Relaxed structures: P63/mmc Co(0001) on R-3m YOF(0001)

7 cells of Co(0001) on 3 of YOF(0001), with [5-4-10] along [10-10]; the film is strained by +0.5% and +0.5% in the plane and −0.5% along its normal. The learned potential PET-MAD placed the film on the substrate, for up to three pairs of terminations. DFT then relaxed up to 6 Å on each side of the interface, with the rest of the substrate held and the rest of the film rigid, and the same atoms of each slab alone.

The interface (Co42F18O18Y18), relaxed in r2SCAN+rVV10:
96
Lattice="0 6.5576 0 -5.6791 -3.2788 0 0 0 43.2" pbc="T T F"
F -3.784 -2.182 6.811
F -5.676 1.097 6.811
F -1.891 1.097 6.811
Y -1.893 -1.093 7.873
Y -3.786 2.186 7.873
Y 0 2.185 7.873
O -3.784 0 8.444
O -5.678 3.279 8.444
O -1.892 3.279 8.444
O -1.893 -1.092 10.129
O -3.786 2.186 10.129
O 0.001 2.186 10.129
Y -3.787 0.001 10.692
Y -0.001 0.001 10.692
Y -1.894 3.279 10.692
F -3.786 -2.186 11.751
F -1.893 1.093 11.751
F 0 4.372 11.751
F -3.786 0 13.108
F 0 0 13.108
F -1.893 3.279 13.108
Y -3.786 -2.186 14.154
Y -1.893 1.093 14.154
Y 0 4.372 14.154
O -1.893 -1.093 14.71
O -3.786 2.186 14.71
O 0 2.186 14.71
O -3.786 -2.186 16.427
O -1.893 1.093 16.427
O 0 4.372 16.427
Y -1.893 -1.093 16.982
Y -3.786 2.186 16.982
Y 0 2.186 16.982
F -3.786 0 18.028
F 0 0 18.028
F -1.893 3.279 18.028
F -5.678 -1.093 19.378
F -3.784 2.186 19.378
F -1.892 5.463 19.378
Y -3.784 -0.001 20.422
Y -5.677 3.278 20.422
Y -1.891 3.278 20.416
O -3.787 -2.186 20.974
O -5.674 1.095 20.974
O -1.891 1.089 20.973
O -1.89 3.277 22.646
O -5.678 -3.277 22.674
O -3.782 -0.002 22.67
Y -1.892 1.098 23.224
Y -3.778 4.367 23.225
Y -0.001 4.369 23.226
F -3.751 2.19 24.225
F -0.019 2.218 24.231
F -1.898 5.424 24.226
Co -0.391 2.786 26.444
Co -2.038 4.717 26.448
Co -2.883 2.332 26.474
Co -4.48 -2.344 26.616
Co -3.661 0.001 26.594
Co -1.221 0.464 26.606
Co -5.28 1.885 26.597
Co -1.496 1.889 28.427
Co -3.096 3.748 28.433
Co -0.692 4.2 28.42
Co -4.759 -0.925 28.467
Co -2.304 -0.492 28.463
Co -3.908 1.413 28.466
Co -5.55 3.273 28.511
Co -4.467 -2.339 30.506
Co -3.663 0.002 30.506
Co -1.234 0.48 30.505
Co -5.291 1.868 30.506
Co -2.855 2.349 30.505
Co -0.421 2.811 30.506
Co -2.036 4.687 30.505
Co -4.742 -0.936 32.467
Co -2.308 -0.468 32.467
Co -3.931 1.406 32.467
Co -1.497 1.874 32.467
Co -5.554 3.28 32.467
Co -3.12 3.748 32.467
Co -0.686 4.216 32.467
Co -4.472 -2.341 34.457
Co -3.661 0.001 34.457
Co -1.227 0.469 34.457
Co -5.283 1.874 34.457
Co -2.849 2.343 34.457
Co -0.416 2.811 34.457
Co -2.038 4.685 34.457
Co -4.742 -0.936 36.447
Co -2.308 -0.468 36.447
Co -3.931 1.406 36.447
Co -1.497 1.874 36.447
Co -5.554 3.28 36.447
Co -3.12 3.748 36.447
Co -0.686 4.216 36.447

The strained slab of P63/mmc Co(0001) alone (Co42), relaxed in r2SCAN+rVV10:
42
Lattice="0 6.5576 0 -5.6791 -3.2788 0 0 0 23.04" pbc="T T F"
Co -4.471 -2.338 6.581
Co -3.659 0.004 6.581
Co -1.225 0.473 6.581
Co -5.282 1.878 6.581
Co -2.848 2.346 6.581
Co -0.414 2.815 6.581
Co -2.037 4.688 6.581
Co -4.736 -0.935 8.496
Co -2.303 -0.467 8.496
Co -3.925 1.407 8.496
Co -1.491 1.875 8.496
Co -5.548 3.28 8.496
Co -3.114 3.748 8.496
Co -0.68 4.217 8.496
Co -4.472 -2.338 10.554
Co -3.661 0.004 10.554
Co -1.227 0.473 10.554
Co -5.284 1.878 10.554
Co -2.85 2.346 10.554
Co -0.416 2.814 10.554
Co -2.038 4.688 10.554
Co -4.739 -0.937 12.515
Co -2.306 -0.468 12.515
Co -3.928 1.405 12.515
Co -1.494 1.874 12.515
Co -5.551 3.279 12.515
Co -3.117 3.747 12.515
Co -0.683 4.216 12.515
Co -4.469 -2.342 14.506
Co -3.658 0 14.506
Co -1.224 0.469 14.506
Co -5.28 1.874 14.506
Co -2.846 2.342 14.506
Co -0.413 2.811 14.506
Co -2.035 4.684 14.506
Co -4.739 -0.937 16.496
Co -2.306 -0.468 16.496
Co -3.928 1.405 16.496
Co -1.494 1.874 16.496
Co -5.551 3.279 16.496
Co -3.117 3.747 16.496
Co -0.683 4.216 16.496
